Relaxed structures: amorphous Si0.5Zr0.5O1.45N0.36 on 4H-SiC

The learned potential PET-MAD made the insulator by melting and quenching. DFT then relaxed each cell, the stacks only partly.

A periodic stack with two interfaces, and hydrogen caps where the channel is cut (C120H24N16O64Si139Zr19), relaxed in r2SCAN:
382
Lattice="9.2284 5.328 0 -9.2284 5.328 0 0 0 45.1614" pbc="T T T"
Si -1.536 2.598 0.04
Si 1.524 2.595 0.028
Si -6.109 5.313 0.004
Si -1.532 8.016 0.011
Si 1.49 8.037 0.024
Si 4.603 7.985 0.061
Si 9.214 5.33 0.164
C -3.079 7.104 0.537
C -1.542 4.405 0.579
C 1.491 4.407 0.559
C 4.551 4.449 0.579
C -6.135 7.093 0.577
C -0.013 7.065 0.588
C 3.033 7.115 0.598
C 6.135 7.092 0.636
C -0.006 1.758 0.721
C -4.603 4.432 0.678
C 7.66 4.449 0.661
C -7.679 4.465 0.661
Si -7.683 4.447 2.541
Si -4.608 4.442 2.535
Si -1.535 4.438 2.494
Si 1.527 4.435 2.49
Si 4.598 4.438 2.484
Si 7.68 4.442 2.537
Si -6.143 7.103 2.488
Si -3.079 7.104 2.472
Si -0.003 7.087 2.493
Si 3.067 7.104 2.512
Si 6.15 7.102 2.522
Si 0 1.772 2.567
C -1.538 0.888 3.142
C 1.538 0.888 3.142
C -6.152 3.552 3.142
C -3.076 3.552 3.142
C 0 3.552 3.142
C 3.076 3.552 3.142
C 6.152 3.552 3.142
C -4.614 6.216 3.142
C -1.538 6.216 3.142
C 1.538 6.216 3.142
C 4.614 6.216 3.142
C 0 8.88 3.142
Si -1.538 0.888 5.036
Si 1.538 0.888 5.036
Si -6.152 3.552 5.036
Si -3.076 3.552 5.036
Si 0 3.552 5.036
Si 3.076 3.552 5.036
Si 6.152 3.552 5.036
Si -4.614 6.216 5.036
Si -1.538 6.216 5.036
Si 1.538 6.216 5.036
Si 4.614 6.216 5.036
Si 0 8.88 5.036
C -3.076 1.776 5.666
C 0 1.776 5.666
C 3.076 1.776 5.666
C -7.69 4.44 5.666
C -4.614 4.44 5.666
C -1.538 4.44 5.666
C 1.538 4.44 5.666
C 4.614 4.44 5.666
C 7.69 4.44 5.666
C -3.076 7.104 5.666
C 0 7.104 5.666
C 3.076 7.104 5.666
Si -3.076 1.776 7.554
Si 0 1.776 7.554
Si 3.076 1.776 7.554
Si -7.69 4.44 7.554
Si -4.614 4.44 7.554
Si -1.538 4.44 7.554
Si 1.538 4.44 7.554
Si 4.614 4.44 7.554
Si 7.69 4.44 7.554
Si -3.076 7.104 7.554
Si 0 7.104 7.554
Si 3.076 7.104 7.554
C 0 0 8.178
C -4.614 2.664 8.178
C -1.538 2.664 8.178
C 1.538 2.664 8.178
C 4.614 2.664 8.178
C -6.152 5.328 8.178
C -3.076 5.328 8.178
C 0 5.328 8.178
C 3.076 5.328 8.178
C 6.152 5.328 8.178
C -1.538 7.992 8.178
C 1.538 7.992 8.178
Si 0 0 10.071
Si -4.614 2.664 10.071
Si -1.538 2.664 10.071
Si 1.538 2.664 10.071
Si 4.614 2.664 10.071
Si -6.152 5.328 10.071
Si -3.076 5.328 10.071
Si 0 5.328 10.071
Si 3.076 5.328 10.071
Si 6.152 5.328 10.071
Si -1.538 7.992 10.071
Si 1.538 7.992 10.071
C -3.076 1.776 10.702
C 0 1.776 10.702
C 3.076 1.776 10.702
C -7.69 4.44 10.702
C -4.614 4.44 10.702
C -1.538 4.44 10.702
C 1.538 4.44 10.702
C 4.614 4.44 10.702
C 7.69 4.44 10.702
C -3.076 7.104 10.702
C 0 7.104 10.702
C 3.076 7.104 10.702
H -3.076 1.776 11.772
H 0 1.776 11.772
H 3.076 1.776 11.772
H -7.69 4.44 11.772
H -4.614 4.44 11.772
H -1.538 4.44 11.772
H 1.538 4.44 11.772
H 4.614 4.44 11.772
H 7.69 4.44 11.772
H -3.076 7.104 11.772
H 0 7.104 11.772
H 3.076 7.104 11.772
H -3.076 1.776 15.632
H 0 1.776 15.632
H 3.076 1.776 15.632
H -7.69 4.44 15.632
H -4.614 4.44 15.632
H -1.538 4.44 15.632
H 1.538 4.44 15.632
H 4.614 4.44 15.632
H 7.69 4.44 15.632
H -3.076 7.104 15.632
H 0 7.104 15.632
H 3.076 7.104 15.632
C -3.076 1.776 16.702
C 0 1.776 16.702
C 3.076 1.776 16.702
C -7.69 4.44 16.702
C -4.614 4.44 16.702
C -1.538 4.44 16.702
C 1.538 4.44 16.702
C 4.614 4.44 16.702
C 7.69 4.44 16.702
C -3.076 7.104 16.702
C 0 7.104 16.702
C 3.076 7.104 16.702
Si 0 0 17.333
Si -4.614 2.664 17.333
Si -1.538 2.664 17.333
Si 1.538 2.664 17.333
Si 4.614 2.664 17.333
Si -6.152 5.328 17.333
Si -3.076 5.328 17.333
Si 0 5.328 17.333
Si 3.076 5.328 17.333
Si 6.152 5.328 17.333
Si -1.538 7.992 17.333
Si 1.538 7.992 17.333
C 0 0 19.227
C -4.614 2.664 19.227
C -1.538 2.664 19.227
C 1.538 2.664 19.227
C 4.614 2.664 19.227
C -6.152 5.328 19.227
C -3.076 5.328 19.227
C 0 5.328 19.227
C 3.076 5.328 19.227
C 6.152 5.328 19.227
C -1.538 7.992 19.227
C 1.538 7.992 19.227
Si -3.076 1.776 19.85
Si 0 1.776 19.85
Si 3.076 1.776 19.85
Si -7.69 4.44 19.85
Si -4.614 4.44 19.85
Si -1.538 4.44 19.85
Si 1.538 4.44 19.85
Si 4.614 4.44 19.85
Si 7.69 4.44 19.85
Si -3.076 7.104 19.85
Si 0 7.104 19.85
Si 3.076 7.104 19.85
C -3.076 1.776 21.738
C 0 1.776 21.738
C 3.076 1.776 21.738
C -7.69 4.44 21.738
C -4.614 4.44 21.738
C -1.538 4.44 21.738
C 1.538 4.44 21.738
C 4.614 4.44 21.738
C 7.69 4.44 21.738
C -3.076 7.104 21.738
C 0 7.104 21.738
C 3.076 7.104 21.738
Si -1.538 0.888 22.369
Si 1.538 0.888 22.369
Si -6.152 3.552 22.369
Si -3.076 3.552 22.369
Si 0 3.552 22.369
Si 3.076 3.552 22.369
Si 6.152 3.552 22.369
Si -4.614 6.216 22.369
Si -1.538 6.216 22.369
Si 1.538 6.216 22.369
Si 4.614 6.216 22.369
Si 0 8.88 22.369
C -1.538 0.888 24.262
C 1.538 0.888 24.262
C -6.152 3.552 24.262
C -3.076 3.552 24.262
C 0 3.552 24.262
C 3.076 3.552 24.262
C 6.152 3.552 24.262
C -4.614 6.216 24.262
C -1.538 6.216 24.262
C 1.538 6.216 24.262
C 4.614 6.216 24.262
C 0 8.88 24.262
Si -3.072 1.777 24.905
Si 0.008 1.774 24.936
Si 3.08 1.778 24.892
Si -4.625 4.445 24.905
Si -1.534 4.437 24.903
Si 1.538 4.437 24.895
Si 4.628 4.446 24.888
Si -3.072 7.104 24.892
Si 0.002 7.098 24.898
Si 3.084 7.109 24.863
Si -1.545 9.761 24.883
Si 1.541 9.764 24.891
C 3.109 7.127 26.721
C -1.548 9.744 26.747
C -3.053 1.791 26.791
C 3.097 1.794 26.758
C -1.52 4.438 26.802
C -4.642 4.463 26.799
C 1.549 4.454 26.787
C 4.653 4.463 26.765
C -3.052 7.096 26.782
C 0.017 7.09 26.797
C 1.547 9.756 26.785
C 0.032 1.766 26.921
Si 3.109 5.372 27.308
Si -4.591 2.685 27.426
Si -3.083 5.322 27.381
Si 0.014 5.316 27.447
Si -6.187 5.378 27.439
Si -4.571 8.003 27.383
Si -1.529 7.976 27.412
Si 1.577 7.968 27.363
Si -0.016 10.572 27.387
Si -1.542 2.679 27.458
Si 1.618 2.707 27.48
Si 6.2 5.346 27.455
O -3.137 5.237 28.991
N 3.161 5.459 29.043
O -0.135 10.264 29.017
O -1.628 2.688 29.135
N 4.642 2.845 29.076
O 0.016 5.238 29.096
O 6.462 5.44 29.085
O -6.457 5.565 29.075
N 1.709 7.827 29.12
O -1.414 7.933 29.06
N 4.55 7.973 29.136
N 1.945 2.848 29.217
Si 3.364 3.865 29.63
Si 3.217 7.083 29.655
Si 2.138 1.359 30.115
Zr 0.162 8.466 30.175
Zr -1.385 0.968 30.273
Zr -3.32 3.871 30.445
Si -0.001 5.209 30.709
O 0.737 0.885 30.829
Zr -4.032 7.496 30.985
O 4.078 4.137 31.111
O -0.327 6.749 31.291
O -5.083 4.088 31.421
O -1.23 4.408 31.401
O 1.408 4.811 31.414
N -6.073 7.008 31.449
O 3.103 7.073 31.369
O -2.84 2.081 31.533
O -3.302 5.744 31.466
O 1.496 9.059 31.933
Si 3.068 8.57 32.189
N 7.89 5.541 32.32
Zr 3.035 5.125 32.51
Zr -1.836 6.078 32.837
N -2.933 7.919 32.787
Si 6.638 6.55 32.94
Si 2.555 2.051 32.994
O 0.8 2.24 32.99
Zr -8.631 5.307 32.977
N 5.185 5.763 33.491
N 3.215 3.41 33.775
O 3.467 8.523 33.766
N -6.681 6.011 34.018
N -1.854 2.386 34.172
O -3.036 4.966 34.231
O 2.398 6.172 34.16
O -0.556 6.98 34.181
Si -0.141 2.785 34.264
Zr 5.35 3.489 34.316
O -0.127 4.411 34.301
O 0.132 9.555 34.553
Zr -5.136 5.187 35.023
Zr 4.17 6.84 35.028
Si -2.591 3.649 35.135
Si -0.41 8.216 35.227
O -4.584 7.166 35.303
O 0.579 2.068 35.519
Zr 0.991 5.706 35.514
O -4.078 3.199 35.669
O -1.869 8.53 35.947
Zr 2.527 2.358 36.016
O 4.864 4.888 36.022
O 1.93 4.22 36.321
O 0.512 7.493 36.327
O -1.871 4.195 36.489
O 3.049 6.812 36.669
O -5.965 5.537 36.864
Si 4.721 4.287 37.515
O -2.434 6.541 37.538
Si -1.987 8.095 37.582
O 3.776 2.958 37.671
Si -2.159 4.984 37.933
O 6.132 3.814 38.097
Si 3.17 6.698 38.281
O 4.004 5.289 38.584
O -0.756 8.29 38.555
O -3.512 4.509 38.707
O -0.836 4.714 38.791
O 1.316 2.601 38.851
Zr -5.612 4.975 38.858
O 1.731 6.567 38.901
O 4.073 7.932 38.855
O -2.007 2.022 39.179
O 1.951 9.481 39.378
Zr 3.013 3.107 39.671
Zr -0.431 2.952 39.755
Zr 0.706 8.037 39.853
N -5.496 6.614 40.131
Zr -3.577 2.673 40.195
O 4.936 3.56 40.77
O 4.989 6.451 41.173
O 0.072 1.693 41.339
O -1.766 3.8 41.284
O -4.604 4.212 41.305
O 2.177 4.297 41.329
O -0.116 9.213 41.349
O -2.104 6.414 41.417
O 1.147 6.745 41.472
Zr -4.039 7.054 41.604
Zr 4.549 4.834 42.251
Si -1.703 5.096 42.288
Si 1.407 5.415 42.279
Si 0 1.657 42.89
Si -4.604 4.249 42.901
Si -0.034 8.999 42.877
N -0.118 5.138 43.214
N 4.596 2.793 43.285
N -3.12 5.058 43.395
O -5.846 5.149 43.527
O 6.002 5.336 43.541
O 2.729 5.472 43.456
O -0.013 0.01 43.567
O -1.326 2.307 43.593
O 1.321 2.318 43.581
O -4.667 2.773 43.584
O -1.324 8.275 43.557
O 1.286 8.345 43.582
Si 4.602 2.682 44.975
Si -0.047 5.273 45.005
Si -3.074 5.294 45.136
Si 2.985 5.345 45.147
Si 6.104 5.325 45.149

A periodic stack with two interfaces, and hydrogen caps where the channel is cut (C120H24N16O64Si139Zr19), relaxed in r2SCAN:
382
Lattice="9.2284 5.328 0 -9.2284 5.328 0 0 0 45.6378" pbc="T T T"
Si -1.532 2.71 0.032
Si 0.034 5.339 0.09
Si 3.095 5.324 0.106
Si -4.615 7.978 0.095
C 1.517 9.778 0.516
C 0.018 1.797 0.637
C -4.595 4.446 0.631
C 1.556 4.428 0.641
C 7.673 4.456 0.585
C -6.148 7.094 0.64
C -3.059 7.098 0.598
C -0.018 7.119 0.646
C 3.06 7.121 0.601
C 6.14 7.094 0.562
C 4.622 4.435 0.711
C -1.522 4.473 0.665
Si 0.009 1.777 2.506
Si -7.696 4.442 2.469
Si -4.609 4.442 2.504
Si -1.537 4.447 2.531
Si 1.54 4.429 2.524
Si 7.687 4.446 2.496
Si -6.157 7.1 2.514
Si -3.07 7.098 2.506
Si -0.006 7.109 2.522
Si 3.073 7.112 2.504
Si 6.149 7.097 2.487
Si 4.62 4.441 2.555
C -1.538 0.888 3.142
C 1.538 0.888 3.142
C -6.152 3.552 3.142
C -3.076 3.552 3.142
C 0 3.552 3.142
C 3.076 3.552 3.142
C 6.152 3.552 3.142
C -4.614 6.216 3.142
C -1.538 6.216 3.142
C 1.538 6.216 3.142
C 4.614 6.216 3.142
C 0 8.88 3.142
Si -1.538 0.888 5.036
Si 1.538 0.888 5.036
Si -6.152 3.552 5.036
Si -3.076 3.552 5.036
Si 0 3.552 5.036
Si 3.076 3.552 5.036
Si 6.152 3.552 5.036
Si -4.614 6.216 5.036
Si -1.538 6.216 5.036
Si 1.538 6.216 5.036
Si 4.614 6.216 5.036
Si 0 8.88 5.036
C -3.076 1.776 5.666
C 0 1.776 5.666
C 3.076 1.776 5.666
C -7.69 4.44 5.666
C -4.614 4.44 5.666
C -1.538 4.44 5.666
C 1.538 4.44 5.666
C 4.614 4.44 5.666
C 7.69 4.44 5.666
C -3.076 7.104 5.666
C 0 7.104 5.666
C 3.076 7.104 5.666
Si -3.076 1.776 7.554
Si 0 1.776 7.554
Si 3.076 1.776 7.554
Si -7.69 4.44 7.554
Si -4.614 4.44 7.554
Si -1.538 4.44 7.554
Si 1.538 4.44 7.554
Si 4.614 4.44 7.554
Si 7.69 4.44 7.554
Si -3.076 7.104 7.554
Si 0 7.104 7.554
Si 3.076 7.104 7.554
C 0 0 8.178
C -4.614 2.664 8.178
C -1.538 2.664 8.178
C 1.538 2.664 8.178
C 4.614 2.664 8.178
C -6.152 5.328 8.178
C -3.076 5.328 8.178
C 0 5.328 8.178
C 3.076 5.328 8.178
C 6.152 5.328 8.178
C -1.538 7.992 8.178
C 1.538 7.992 8.178
Si 0 0 10.071
Si -4.614 2.664 10.071
Si -1.538 2.664 10.071
Si 1.538 2.664 10.071
Si 4.614 2.664 10.071
Si -6.152 5.328 10.071
Si -3.076 5.328 10.071
Si 0 5.328 10.071
Si 3.076 5.328 10.071
Si 6.152 5.328 10.071
Si -1.538 7.992 10.071
Si 1.538 7.992 10.071
C -3.076 1.776 10.702
C 0 1.776 10.702
C 3.076 1.776 10.702
C -7.69 4.44 10.702
C -4.614 4.44 10.702
C -1.538 4.44 10.702
C 1.538 4.44 10.702
C 4.614 4.44 10.702
C 7.69 4.44 10.702
C -3.076 7.104 10.702
C 0 7.104 10.702
C 3.076 7.104 10.702
H -3.076 1.776 11.772
H 0 1.776 11.772
H 3.076 1.776 11.772
H -7.69 4.44 11.772
H -4.614 4.44 11.772
H -1.538 4.44 11.772
H 1.538 4.44 11.772
H 4.614 4.44 11.772
H 7.69 4.44 11.772
H -3.076 7.104 11.772
H 0 7.104 11.772
H 3.076 7.104 11.772
H -3.076 1.776 15.632
H 0 1.776 15.632
H 3.076 1.776 15.632
H -7.69 4.44 15.632
H -4.614 4.44 15.632
H -1.538 4.44 15.632
H 1.538 4.44 15.632
H 4.614 4.44 15.632
H 7.69 4.44 15.632
H -3.076 7.104 15.632
H 0 7.104 15.632
H 3.076 7.104 15.632
C -3.076 1.776 16.702
C 0 1.776 16.702
C 3.076 1.776 16.702
C -7.69 4.44 16.702
C -4.614 4.44 16.702
C -1.538 4.44 16.702
C 1.538 4.44 16.702
C 4.614 4.44 16.702
C 7.69 4.44 16.702
C -3.076 7.104 16.702
C 0 7.104 16.702
C 3.076 7.104 16.702
Si 0 0 17.333
Si -4.614 2.664 17.333
Si -1.538 2.664 17.333
Si 1.538 2.664 17.333
Si 4.614 2.664 17.333
Si -6.152 5.328 17.333
Si -3.076 5.328 17.333
Si 0 5.328 17.333
Si 3.076 5.328 17.333
Si 6.152 5.328 17.333
Si -1.538 7.992 17.333
Si 1.538 7.992 17.333
C 0 0 19.227
C -4.614 2.664 19.227
C -1.538 2.664 19.227
C 1.538 2.664 19.227
C 4.614 2.664 19.227
C -6.152 5.328 19.227
C -3.076 5.328 19.227
C 0 5.328 19.227
C 3.076 5.328 19.227
C 6.152 5.328 19.227
C -1.538 7.992 19.227
C 1.538 7.992 19.227
Si -3.076 1.776 19.85
Si 0 1.776 19.85
Si 3.076 1.776 19.85
Si -7.69 4.44 19.85
Si -4.614 4.44 19.85
Si -1.538 4.44 19.85
Si 1.538 4.44 19.85
Si 4.614 4.44 19.85
Si 7.69 4.44 19.85
Si -3.076 7.104 19.85
Si 0 7.104 19.85
Si 3.076 7.104 19.85
C -3.076 1.776 21.738
C 0 1.776 21.738
C 3.076 1.776 21.738
C -7.69 4.44 21.738
C -4.614 4.44 21.738
C -1.538 4.44 21.738
C 1.538 4.44 21.738
C 4.614 4.44 21.738
C 7.69 4.44 21.738
C -3.076 7.104 21.738
C 0 7.104 21.738
C 3.076 7.104 21.738
Si -1.538 0.888 22.369
Si 1.538 0.888 22.369
Si -6.152 3.552 22.369
Si -3.076 3.552 22.369
Si 0 3.552 22.369
Si 3.076 3.552 22.369
Si 6.152 3.552 22.369
Si -4.614 6.216 22.369
Si -1.538 6.216 22.369
Si 1.538 6.216 22.369
Si 4.614 6.216 22.369
Si 0 8.88 22.369
C -1.538 0.888 24.262
C 1.538 0.888 24.262
C -6.152 3.552 24.262
C -3.076 3.552 24.262
C 0 3.552 24.262
C 3.076 3.552 24.262
C 6.152 3.552 24.262
C -4.614 6.216 24.262
C -1.538 6.216 24.262
C 1.538 6.216 24.262
C 4.614 6.216 24.262
C 0 8.88 24.262
Si -3.055 1.779 24.9
Si 0.001 1.765 24.9
Si -7.689 4.448 24.877
Si -4.621 4.436 24.889
Si -1.546 4.429 24.875
Si 1.539 4.439 24.917
Si 4.599 4.439 24.921
Si 7.688 4.449 24.895
Si -6.149 7.089 24.887
Si -3.074 7.09 24.906
Si -0.005 7.121 24.854
Si 3.076 7.09 24.873
C -7.689 4.444 26.749
C -1.553 4.405 26.735
C 3.075 7.063 26.744
C -0.007 7.166 26.705
C 0.022 1.733 26.798
C -3.019 1.782 26.828
C -4.633 4.394 26.78
C 7.668 4.468 26.794
C -6.136 7.054 26.768
C -3.072 7.056 26.803
C 1.501 4.429 26.87
C 4.564 4.432 26.856
Si -0.078 5.392 27.278
Si 4.617 7.939 27.318
Si 1.554 7.996 27.287
Si 1.568 2.597 27.405
Si -6.152 5.261 27.449
Si 6.117 5.333 27.396
Si -4.616 7.935 27.413
Si -1.566 8.018 27.386
Si -1.431 2.683 27.463
Si -3.09 5.242 27.461
Si 0.014 10.61 27.456
Si 2.988 5.351 27.561
O -0.428 5.768 28.793
O 1.688 8.077 28.903
O 4.621 7.712 28.968
O -1.784 8.289 28.994
N 1.695 2.325 29.109
O -1.036 2.798 29.132
N -3.157 4.926 29.146
O 5.871 5.365 29.089
N -4.714 7.769 29.141
O 0.126 10.437 29.106
N -6.124 5.232 29.273
N 2.945 5.583 29.367
Si -6.09 6.939 29.738
Si 4.544 6.004 29.977
Si 0.377 2.777 30.095
Zr -3.231 8.575 30.3
Zr 1.405 9.369 30.281
Zr -4.464 3.876 30.393
Zr -1.471 5.255 30.354
N 0.564 4.326 30.673
Si 1.654 5.614 30.656
O 0.651 6.979 30.923
O 4.779 4.756 31.142
O -2.317 6.944 31.195
O 4.737 7.136 31.196
O -6.05 7.031 31.365
N 0.233 1.778 31.512
O -2.79 4.053 31.577
O -6.252 3.75 31.756
O 2.443 5.684 32.142
O -2.153 9.35 32.203
O 0.42 9.428 32.232
Zr -0.731 7.536 32.416
Zr 8.228 5.84 32.496
O -0.651 5.379 32.763
Zr 1.909 1.882 32.897
Zr 4.354 5.982 32.909
O -2.505 1.707 33.083
Zr -1.797 3.677 33.29
Zr 2.101 8.752 33.706
O 2.092 3.58 33.761
Si 6.569 3.806 33.833
O 0.733 7.308 33.79
O 5.121 4.452 33.943
O -6.506 5.497 33.905
O 0.224 1.151 34.074
Zr 1.065 5.271 34.099
N -2.179 7.576 34.079
O -2.908 4.842 34.342
O 7.727 4.808 34.452
N 3.274 6.883 34.517
O -4.558 6.725 34.82
O -0.442 4.02 34.942
Si -2.983 6.402 34.925
Si 9.042 5.399 35.28
Si -5.655 5.653 35.29
O 0.938 9.591 35.293
O -5.082 4.206 35.719
O 1.378 5.91 36.127
Si 2.918 6.472 36.139
O -2.48 6.121 36.442
O -0.804 0.915 36.523
O -6.439 6.255 36.541
Zr -1.663 4.325 36.551
O 6.045 5.225 36.6
N -3.023 2.677 36.714
O 4.5 2.985 36.86
O 1.801 3.181 37.144
Si -4.587 3.379 37.094
O 3.522 5.289 37.151
Si 6.919 6.492 37.186
O 3.31 7.681 37.193
Si 3.097 2.288 37.364
Si 4.903 4.434 37.425
O -0.585 4.54 38.09
Zr 1.348 4.728 38.271
N -4.683 4.053 38.614
O 7.006 6.328 38.79
O 3.349 2.016 38.919
O 5.295 4.389 38.977
O -7.341 4.311 39.344
O 1.605 6.631 39.367
Zr 3.272 7.924 39.575
Zr -5.442 5.64 39.788
Si 5.946 5.632 39.862
O 4.7 6.658 40.049
N 1.532 4.213 40.227
Si 1.202 5.788 40.789
Si -7.668 4.566 40.919
O -7.285 6.144 41.094
O 6.698 5.108 41.168
O -6.174 3.8 41.34
O -4.58 6.071 41.394
O 0.236 9.305 41.535
O -3.008 3.888 41.626
Zr 2.115 2.798 41.737
N -0.222 6.074 41.697
O -0.062 2.66 41.87
O 3.852 3.887 41.963
O 2.175 6.392 41.985
Zr -1.427 4.385 42.537
Zr -1.389 9.698 42.688
Zr -4.609 4.448 42.783
Si 0.842 6.555 43.005
Si -0.06 2.012 43.405
Si 4.397 4.264 43.418
N -0.311 0.336 43.835
N 1.523 2.565 43.83
O 5.873 5.017 43.895
O -4.653 2.803 43.973
N -1.36 2.885 44.008
O -2.943 5.22 43.958
O -5.964 5.347 43.99
O 1.313 7.794 43.957
O -1.494 8.151 43.954
O 4.583 2.803 44.11
O 3.256 5.19 44.12
O 0.172 5.439 44.065
Si -0.044 0.06 45.567
Si -4.627 2.685 45.583
Si 1.582 2.656 45.566
Si -6.124 5.337 45.597
Si -3.047 5.318 45.623
Si 6.106 5.301 45.618
Si -1.541 8.01 45.602
Si 1.5 7.976 45.603
